Relaxed structures: C2221 Y3TaO7(010) on C2/c BiVO4(010)

1 cell of Y3TaO7(010) on 2 of BiVO4(010), with [100] along [100]; the film is strained by −2.6% and −2.9% in the plane and +1.8% along its normal. The learned potential PET-MAD placed the film on the substrate, for up to three pairs of terminations. DFT then relaxed up to 6 Å on each side of the interface, with the rest of the substrate held and the rest of the film rigid, and the same atoms of each slab alone.

The interface (16 Bi, 120 O, 8 Ta, 16 V and 24 Y atoms), relaxed in r2SCAN+rVV10:
184
Lattice="-5.1087 5.1177 0 -5.112 -5.1177 0 0 0 60.48" pbc="T T F"
O -4.595 -1.139 7.26
O -8.204 1.145 7.255
O -3.094 1.145 7.255
O -4.593 3.979 7.26
Bi -6.381 -2.555 8.231
V -8.945 0.001 8.197
V -3.835 0.001 8.197
Bi -6.38 2.562 8.231
O -5.147 -4.286 9.103
O -7.616 -0.827 9.084
O -2.506 -0.827 9.084
O -5.145 0.831 9.103
O -5.132 -1.796 10.036
O -7.636 1.801 10.043
O -2.525 1.801 10.043
O -5.131 3.321 10.036
V -3.833 -2.56 10.938
Bi -6.386 -0.001 10.941
Bi -1.275 -0.001 10.941
V -3.831 2.557 10.938
O -4.519 -3.791 11.884
O -8.263 -1.323 11.878
O -3.153 -1.323 11.878
O -4.517 1.327 11.884
O -5.676 -1.288 12.986
O -7.1 1.288 12.986
O -1.99 1.288 12.986
O -5.674 3.829 12.986
V -6.389 -2.559 13.908
Bi -8.943 0 13.903
Bi -3.833 0 13.903
V -6.387 2.559 13.908
O -5.112 -3.282 14.824
O -7.666 -1.835 14.824
O -2.555 -1.835 14.824
O -5.11 1.835 14.824
O -5.111 -0.724 15.863
O -7.665 0.723 15.863
O -2.555 0.723 15.863
O -5.109 4.394 15.863
Bi -3.834 -2.559 16.784
V -6.388 0 16.779
V -1.278 0 16.779
Bi -3.832 2.559 16.784
O -5.676 -3.847 17.701
O -7.101 -1.271 17.701
O -1.991 -1.271 17.701
O -5.675 1.271 17.701
O -4.546 -1.271 18.769
O -8.23 1.271 18.769
O -3.12 1.271 18.769
O -4.544 3.847 18.769
Bi -6.389 -2.559 19.685
V -8.943 0 19.69
V -3.833 0 19.69
Bi -6.387 2.559 19.685
O -5.112 -4.394 20.606
O -7.666 -0.724 20.606
O -2.556 -0.723 20.606
O -5.11 0.723 20.606
O -5.111 -1.835 21.645
O -7.665 1.835 21.645
O -2.555 1.835 21.645
O -5.109 3.282 21.645
V -3.834 -2.559 22.561
Bi -6.388 0 22.566
Bi -1.278 0 22.566
V -3.832 2.559 22.561
O -4.547 -3.829 23.483
O -8.231 -1.288 23.483
O -3.12 -1.288 23.483
O -4.545 1.288 23.483
O -5.65 -1.313 24.512
O -5.697 3.801 24.545
O -7.13 1.23 24.58
O -1.954 1.317 24.556
Bi -8.966 -0.045 25.442
V -6.367 -2.528 25.468
Bi -3.821 0.059 25.511
V -6.437 2.547 25.463
O -2.661 -1.889 26.34
O -7.639 -1.765 26.324
O -5.081 -3.288 26.406
O -5.202 1.842 26.404
O -5.089 -0.764 27.31
O -2.701 0.923 27.404
O -5.554 4.441 27.453
O -7.773 0.65 27.587
Bi -3.861 -2.672 28.167
V -6.283 -0.008 28.325
V -1.472 0.137 28.48
Bi -3.827 2.525 28.459
O -5.474 1.189 29.201
O -5.459 -3.904 29.308
O -6.66 -1.208 29.418
O -2.328 -1.024 29.403
O -2.878 1.533 30.005
Y -6.343 -2.779 31.241
Y -3.583 -0.074 31.299
O -4.97 -1.431 32.195
O -5 -4.262 32.393
O -7.816 -1.455 32.399
O -2.138 -1.381 32.411
O -4.947 1.398 32.431
O -2.408 1.137 32.811
Ta -1.092 -0.154 33.543
Ta -3.728 2.429 33.536
Y -3.737 -2.608 33.706
Y -6.234 -0.254 33.684
O -4.963 3.7 34.334
O -7.52 1.139 34.848
O -5.456 -4.09 34.972
O -7.633 -1.857 34.958
O -2.287 -0.965 34.97
O -4.443 1.279 35
O -4.968 -1.412 35.053
Y -8.91 -0.226 36.078
Y -6.128 2.502 36.076
Y -6.2 -2.617 36.469
Y -3.735 -0.218 36.472
O -4.966 3.7 37.483
O -4.575 -3.887 37.637
O -2.522 -1.905 37.601
O -7.416 -0.934 37.602
O -5.353 1.05 37.636
O -2.409 1.14 37.571
O -4.968 -1.418 38.2
Ta -3.685 -2.701 38.943
Ta -6.251 -0.139 38.94
Y -1.077 -0.081 38.949
Y -3.747 2.36 38.946
O -7.521 1.141 39.704
O -5.06 0.749 40.25
O -4.875 -3.582 40.251
O -2.878 -1.51 40.264
O -7.045 -1.324 40.268
O -4.963 3.7 40.318
O -2.41 1.142 40.41
Y -8.691 -0.071 41.426
Y -6.352 2.353 41.424
Y -6.313 -2.807 41.792
Y -3.623 -0.031 41.788
O -7.522 1.141 42.811
O -5.078 -4.464 42.929
O -4.965 -1.419 42.899
O -4.86 1.625 42.93
O -7.909 -1.509 42.965
O -2.019 -1.328 42.965
O -2.412 1.141 43.528
Y -3.633 -2.639 44.278
Y -6.303 -0.199 44.275
Ta -1.129 -0.142 44.271
Ta -3.695 2.42 44.268
O -4.965 3.7 45.033
O -5.435 -4.069 45.593
O -7.616 -1.81 45.578
O -2.319 -1.023 45.58
O -7.519 1.141 45.647
O -4.489 1.235 45.596
O -4.966 -1.417 45.738
Y -8.871 -0.184 46.77
Y -6.169 2.467 46.771
Y -6.166 -2.596 47.13
Y -3.766 -0.241 47.132
O -4.964 3.7 48.184
O -4.532 -3.862 48.261
O -2.523 -1.886 48.255
O -7.407 -0.947 48.253
O -5.398 1.026 48.259
O -2.409 1.14 48.395
O -4.964 -1.419 48.813
Y -1.049 -0.195 49.547
Y -3.772 2.474 49.547
Ta -3.734 -2.648 49.674
Ta -6.196 -0.192 49.671
O -7.521 1.139 50.283
O -4.927 -3.674 50.839
O -2.717 -1.454 50.833
O -7.213 -1.382 50.832
O -5.004 0.839 50.835
O -4.964 3.699 51.073
Y -8.642 0.012 51.894
Y -6.398 2.268 51.894
O -7.524 1.143 53.213

The strained slab of C2221 Y3TaO7(010) alone (56 O, 8 Ta and 24 Y atoms), relaxed in r2SCAN+rVV10:
88
Lattice="-5.1087 5.1177 0 -5.112 -5.1177 0 0 0 38.4" pbc="T T F"
O -2.428 1.156 7.608
Y -6.405 -2.84 8.907
Y -3.568 0.032 8.9
O -4.987 -1.403 9.763
O -5.02 -4.269 9.99
O -7.842 -1.455 9.977
O -2.134 -1.357 9.973
O -4.955 1.46 9.982
O -2.432 1.152 10.514
Ta -1.108 -0.162 11.145
Ta -3.755 2.468 11.143
Y -3.749 -2.58 11.271
Y -6.215 -0.223 11.276
O -4.988 3.709 11.978
O -7.545 1.151 12.421
O -2.324 -0.978 12.549
O -5.482 -4.087 12.573
O -7.659 -1.844 12.554
O -4.989 -1.41 12.64
O -4.508 1.263 12.564
Y -8.931 -0.206 13.674
Y -6.159 2.508 13.676
Y -6.219 -2.609 14.059
Y -3.759 -0.207 14.057
O -4.989 3.711 15.076
O -4.598 -3.876 15.23
O -2.546 -1.894 15.194
O -7.44 -0.923 15.195
O -5.376 1.061 15.23
O -2.433 1.15 15.164
O -4.991 -1.407 15.793
Ta -3.709 -2.69 16.536
Ta -6.275 -0.129 16.533
Y -1.1 -0.07 16.543
Y -3.77 2.371 16.54
O -7.545 1.152 17.298
O -4.899 -3.571 17.845
O -5.084 0.759 17.843
O -2.902 -1.499 17.858
O -7.069 -1.314 17.861
O -4.986 3.71 17.912
O -2.434 1.153 18.003
Y -8.715 -0.06 19.019
Y -6.376 2.364 19.017
Y -6.337 -2.796 19.386
Y -3.646 -0.021 19.381
O -7.545 1.152 20.405
O -5.102 -4.453 20.523
O -4.989 -1.409 20.493
O -4.884 1.636 20.524
O -7.933 -1.498 20.558
O -2.042 -1.317 20.559
O -2.435 1.151 21.122
Y -3.656 -2.629 21.871
Y -6.326 -0.188 21.868
Ta -1.153 -0.131 21.865
Ta -3.719 2.43 21.862
O -4.989 3.711 22.626
O -5.458 -4.058 23.186
O -7.64 -1.8 23.172
O -2.343 -1.013 23.173
O -7.542 1.152 23.24
O -4.513 1.245 23.19
O -4.99 -1.406 23.331
Y -8.895 -0.173 24.364
Y -6.193 2.477 24.365
Y -6.19 -2.585 24.724
Y -3.789 -0.23 24.726
O -2.547 -1.876 25.849
O -7.431 -0.937 25.846
O -4.987 3.71 25.778
O -4.555 -3.851 25.855
O -5.421 1.037 25.853
O -2.433 1.151 25.988
O -4.988 -1.408 26.406
Y -1.073 -0.184 27.141
Y -3.795 2.485 27.14
Ta -3.758 -2.637 27.268
Ta -6.219 -0.181 27.265
O -7.544 1.15 27.876
O -4.951 -3.663 28.433
O -7.237 -1.371 28.426
O -2.741 -1.444 28.427
O -5.028 0.85 28.429
O -4.988 3.709 28.667
Y -8.665 0.023 29.487
Y -6.421 2.278 29.488
O -7.547 1.154 30.806

The interface (16 Bi, 120 O, 8 Ta, 16 V and 24 Y atoms), relaxed in r2SCAN+rVV10:
184
Lattice="-5.1087 5.1177 0 -5.112 -5.1177 0 0 0 60.48" pbc="T T F"
O -7.814 1.825 7.238
O -2.704 1.825 7.238
O -4.989 -1.79 7.267
O -4.987 3.327 7.267
V -3.837 -2.558 8.194
Bi -6.379 -0.02 8.225
Bi -1.269 -0.02 8.225
V -3.836 2.559 8.194
O -4.661 -3.889 9.08
O -8.112 -1.245 9.091
O -3.001 -1.245 9.091
O -4.659 1.229 9.08
O -5.63 -1.258 10.037
O -7.146 1.259 10.036
O -2.035 1.259 10.036
O -5.629 3.86 10.037
V -6.392 -2.56 10.936
Bi -8.941 0.001 10.94
Bi -3.83 0.001 10.94
V -6.391 2.558 10.936
O -5.154 -3.247 11.876
O -7.625 -1.872 11.881
O -2.515 -1.872 11.881
O -5.153 1.871 11.876
O -5.111 -0.724 12.968
O -7.665 0.723 12.968
O -2.555 0.723 12.968
O -5.109 4.394 12.968
Bi -3.834 -2.559 13.889
V -6.388 0 13.884
V -1.278 0 13.884
Bi -3.832 2.559 13.889
O -5.676 -3.847 14.806
O -7.101 -1.271 14.806
O -1.991 -1.271 14.806
O -5.675 1.271 14.806
O -4.546 -1.271 15.873
O -8.23 1.271 15.873
O -3.12 1.271 15.873
O -4.544 3.847 15.873
Bi -6.389 -2.559 16.79
V -8.943 0 16.795
V -3.833 0 16.795
Bi -6.387 2.559 16.79
O -5.112 -4.394 17.711
O -7.666 -0.724 17.711
O -2.556 -0.723 17.711
O -5.11 0.723 17.711
O -5.111 -1.835 18.75
O -7.665 1.835 18.75
O -2.555 1.835 18.75
O -5.109 3.282 18.75
V -3.834 -2.559 19.666
Bi -6.388 0 19.671
Bi -1.278 0 19.671
V -3.832 2.559 19.666
O -4.547 -3.829 20.588
O -8.231 -1.288 20.588
O -3.12 -1.288 20.588
O -4.545 1.288 20.588
O -5.676 -1.288 21.655
O -7.1 1.288 21.655
O -1.99 1.288 21.655
O -5.674 3.829 21.655
V -6.389 -2.559 22.577
Bi -8.943 0 22.572
Bi -3.833 0 22.572
V -6.387 2.559 22.577
O -5.112 -3.282 23.493
O -7.666 -1.835 23.493
O -2.555 -1.835 23.493
O -5.11 1.835 23.493
O -5.141 -0.745 24.504
O -5.141 4.425 24.537
O -7.634 0.684 24.551
O -2.61 0.751 24.572
Bi -3.873 2.574 25.433
Bi -3.774 -2.57 25.51
V -6.359 -0.023 25.459
V -1.286 0.054 25.453
O -5.719 -3.735 26.334
O -5.597 1.241 26.317
O -7.113 -1.307 26.401
O -1.985 -1.177 26.397
O -4.59 -1.297 27.322
O -8.017 1.436 27.414
O -4.5 4.299 27.48
O -3.184 1.396 27.581
Bi -6.501 -2.521 28.169
V -3.827 -0.096 28.326
V -8.794 0.209 28.496
Bi -6.412 2.562 28.464
O -2.612 -0.891 29.188
O -7.698 -0.91 29.313
O -4.845 -4.052 29.424
O -5.013 0.286 29.433
O -7.395 1.625 30.021
Y -3.913 -2.823 31.317
Y -6.573 -0.019 31.254
O -5.245 -1.413 32.207
O -5.223 -4.252 32.449
O -2.425 -1.455 32.422
O -8.067 -1.361 32.393
O -5.251 1.442 32.432
O -7.795 1.14 32.827
Ta -6.489 2.45 33.549
Ta -9.097 -0.162 33.564
Y -6.506 -2.571 33.711
Y -3.993 -0.23 33.704
O -5.236 3.7 34.349
O -2.682 1.146 34.861
O -4.705 -4.112 35.014
O -2.562 -1.851 34.983
O -7.901 -0.992 34.969
O -5.753 1.269 34.998
O -5.238 -1.416 35.065
Y -1.289 -0.214 36.091
Y -4.08 2.502 36.092
Y -4.004 -2.61 36.485
Y -6.468 -0.212 36.484
O -5.237 3.704 37.497
O -7.688 -1.897 37.616
O -2.793 -0.926 37.615
O -7.791 1.147 37.585
O -5.626 -3.881 37.651
O -4.844 1.056 37.651
O -5.239 -1.413 38.214
Ta -6.523 -2.692 38.954
Y -9.129 -0.073 38.961
Ta -3.956 -0.13 38.957
Y -6.458 2.367 38.964
O -2.682 1.146 39.719
O -5.333 -3.579 40.264
O -7.316 -1.507 40.282
O -3.15 -1.321 40.279
O -5.145 0.751 40.266
O -5.234 3.705 40.333
O -7.792 1.145 40.424
Y -1.514 -0.066 41.438
Y -3.852 2.357 41.44
Y -3.895 -2.799 41.802
Y -6.584 -0.024 41.807
O -2.683 1.145 42.826
O -5.134 -4.456 42.945
O -5.236 -1.411 42.914
O -5.347 1.633 42.944
O -2.29 -1.503 42.98
O -8.18 -1.322 42.979
O -7.793 1.146 43.543
Y -6.575 -2.632 44.289
Y -3.903 -0.191 44.292
Ta -9.078 -0.133 44.282
Ta -6.51 2.429 44.286
O -5.237 3.704 45.047
O -4.762 -4.065 45.611
O -2.591 -1.807 45.594
O -7.887 -1.021 45.593
O -5.704 1.238 45.607
O -2.68 1.146 45.661
O -5.238 -1.414 45.752
Y -1.331 -0.18 46.786
Y -4.031 2.471 46.784
Y -4.038 -2.59 47.147
Y -6.437 -0.235 47.145
O -5.235 3.705 48.199
O -5.67 -3.857 48.274
O -7.679 -1.883 48.267
O -2.794 -0.945 48.27
O -4.801 1.031 48.276
O -7.791 1.147 48.409
O -5.236 -1.412 48.827
Y -9.154 -0.187 49.561
Y -6.43 2.482 49.562
Ta -6.468 -2.639 49.685
Ta -4.005 -0.183 49.689
O -2.682 1.148 50.297
O -5.277 -3.67 50.85
O -7.485 -1.449 50.847
O -2.989 -1.377 50.848
O -5.197 0.843 50.854
O -5.235 3.706 51.088
Y -1.559 0.019 51.909
Y -3.802 2.275 51.908
O -2.685 1.144 53.227
